Relaxed surfaces of CdGeIn2P4 (I-42m)

Miller indices refer to the conventional cell with roughly a = 5.8 Å, c = 11.4 Å. A slab's termination, or an adsorbate's site, needn't be the most stable one. Unless it was free, the lattice is the bulk crystal's, which may come from another functional.

A (102) slab (6 Cd, 6 Ge, 12 In and 24 P atoms), relaxed in r2SCAN+rVV10:
48
Lattice="5.8144 0 0 0 16.1966 0 0 0 24.7454" pbc="T T F"
P 4.219 2.077 6.902
P 4.442 6.257 7.017
P 4.45 9.934 7.171
P 4.073 14.074 7.237
Cd 5.475 16.195 7.641
In 5.478 4.044 7.71
Ge 5.51 8.037 7.841
In 5.541 12.141 7.826
In 3.07 1.927 9.155
Cd 3.004 5.982 9.218
P 1.446 8.029 9.29
In 2.956 10.07 9.276
Ge 3.006 14.129 9.278
P 1.631 16.013 9.292
P 1.648 12.215 9.407
P 1.479 3.936 9.474
P 4.335 14.086 11.222
P 4.539 2.022 11.287
P 4.572 5.811 11.298
Ge 0.11 3.9 11.378
P 4.327 9.96 11.44
In 0.117 16.079 11.355
In 0.089 7.968 11.476
Cd 0.065 12.027 11.455
Cd 2.972 1.832 13.29
P 1.42 3.899 13.305
In 2.996 5.89 13.269
P 1.665 8.047 13.447
Ge 3.018 9.959 13.368
In 3.024 13.976 13.39
P 1.632 11.836 13.458
P 1.428 15.969 13.523
P 4.555 1.644 15.339
P 4.386 9.922 15.272
In 0.049 3.789 15.47
P 4.354 5.829 15.456
Cd 0.097 7.876 15.527
P 4.538 14.043 15.454
Ge 0.098 15.927 15.467
In 0.163 11.931 15.591
In 2.634 1.717 16.92
Ge 2.603 5.822 16.905
In 2.571 9.814 17.036
Cd 2.568 13.86 17.104
P 1.166 15.981 17.508
P 1.543 3.924 17.575
P 1.535 7.602 17.729
P 1.312 11.782 17.844

A (211) slab (5 Cd, 5 Ge, 10 In and 20 P atoms), relaxed in r2SCAN+rVV10 with the first 14 atoms held:
40
Lattice="6.9771 0 0 -0.2911 10.78 0 0 0 26.5837" pbc="T T F"
P 2.181 2.417 11.368
In 3.197 8.428 11.624
P 0.787 9.209 11.792
Ge 2.132 4.573 12.257
P -0.074 5.275 12.547
In 1.066 0.719 12.891
P 5.633 1.391 13.322
Cd 6.686 7.644 13.524
P 4.313 8.559 13.902
In 5.62 3.789 14.158
P 3.21 4.57 14.326
Ge 4.263 10.715 14.791
P 2.349 0.637 15.081
In 3.197 6.86 15.425
P 2.2 3.751 7.343
Ge 3.969 2.547 7.93
P 0.623 10.629 8.037
In 3.091 10.705 8.295
P 6.598 7.128 8.532
Cd 1.811 5.873 8.704
In 0.971 2.212 9.045
P 5.636 3.201 9.321
Ge -0.156 9.132 9.653
P 4.601 9.884 10.077
In 5.692 5.561 10.301
P 3.235 6.035 10.809
Cd 4.583 1.529 11.037
P 0.802 7.572 15.708
Cd 2.212 2.977 16.156
P 6.824 3.993 16.465
In 0.818 9.851 16.812
P 5.629 0.029 16.893
Ge 6.805 6.218 17.278
In 5.191 2.471 17.608
P 4.599 6.861 17.59
Cd 3.797 9.229 18.184
P 3.013 2.825 18.669
In 2.956 5.301 18.672
P 1.494 8.996 19.168
P 0.986 6.82 19.273

A (110) slab (3 Cd, 3 Ge, 6 In and 12 P atoms), relaxed in r2SCAN+rVV10 with the first 8 atoms held:
24
Lattice="6.9771 0 0 -2.1316 6.6435 0 0 0 24.8007" pbc="T T F"
Cd 0 0 11.301
P 0.217 2.562 11.301
Ge 2.423 3.322 11.301
P 2.472 5.654 11.301
P 3.501 2.535 13.215
In 3.489 0 13.357
In -1.066 3.322 13.357
P -1.053 5.857 13.499
P -0.111 2.393 6.974
P 2.533 6.018 6.974
Cd 2.102 3.555 7.573
Ge 6.639 0.246 7.653
P -1.031 5.84 9.083
In -1.054 3.292 9.186
In 1.388 6.641 9.186
P 3.518 2.523 9.418
P 0.09 2.339 15.414
P 2.645 5.843 15.414
Ge -2.13 6.642 15.441
Cd 2.504 3.262 15.534
In 3.253 0.328 17.071
In 5.527 3.446 17.071
P -1.188 5.955 17.452
P 3.37 2.631 17.93

A (103) slab (8 Cd, 8 Ge, 16 In and 32 P atoms), relaxed in r2SCAN+rVV10:
64
Lattice="5.8144 0 0 0 20.7693 0 0 0 27.0046" pbc="T T F"
P 4.488 4.913 7.352
Ge 5.155 2.738 7.778
P 2.384 14.494 8.065
P 3.921 9.041 8.225
P 1.306 19.019 8.255
In 5.436 7.024 8.356
In 2.772 16.975 8.61
P 1.433 2.568 8.814
Cd 2.689 0.28 8.921
Cd 5.258 11.014 9.038
P 4.038 13.399 9.154
In 2.852 4.622 9.296
In 0.293 14.813 9.696
P 1.56 6.751 9.9
P 4.751 16.946 10.14
Ge 2.85 8.682 10.249
Ge 0.197 18.875 10.295
P 4.606 20.744 10.607
P 1.486 10.577 10.669
In 0.073 2.156 10.981
In 2.977 12.599 11.33
P 4.274 4.11 11.399
Cd 5.759 6.16 11.831
P 1.429 14.48 11.933
P 4.215 8.233 12.137
Cd 3.083 16.472 12.085
P 1.514 18.525 12.218
In 0.043 10.09 12.735
In 3.099 20.457 12.662
P 1.667 1.803 12.919
Ge 2.956 3.707 13.276
P 4.506 12.169 13.294
P 1.599 5.572 13.711
Ge 0.049 14.034 13.729
P 4.574 15.938 14.085
In 2.95 7.651 14.27
In 0.192 18.053 14.342
P 4.421 19.985 14.786
Cd 0.176 1.269 14.92
P 1.308 9.508 14.867
P 4.336 3.261 15.072
Cd 2.852 11.581 15.174
P 1.367 13.631 15.606
In 0.07 5.142 15.674
In 2.98 15.585 16.024
P 4.393 7.164 16.335
P 1.699 17.766 16.398
Ge 3.104 19.635 16.709
Ge 5.757 9.059 16.756
P 1.844 0.795 16.865
P 4.467 10.99 17.105
In 3.2 2.928 17.309
In 5.759 13.119 17.708
P 1.131 4.342 17.851
Cd 2.351 6.727 17.966
Cd 5.596 17.461 18.084
P 4.34 15.173 18.191
In 5.679 0.766 18.395
In 2.529 10.717 18.648
P 1.014 8.7 18.78
P 4.213 19.492 18.75
P 5.291 3.247 18.94
Ge 2.248 15.003 19.227
P 1.581 12.828 19.652
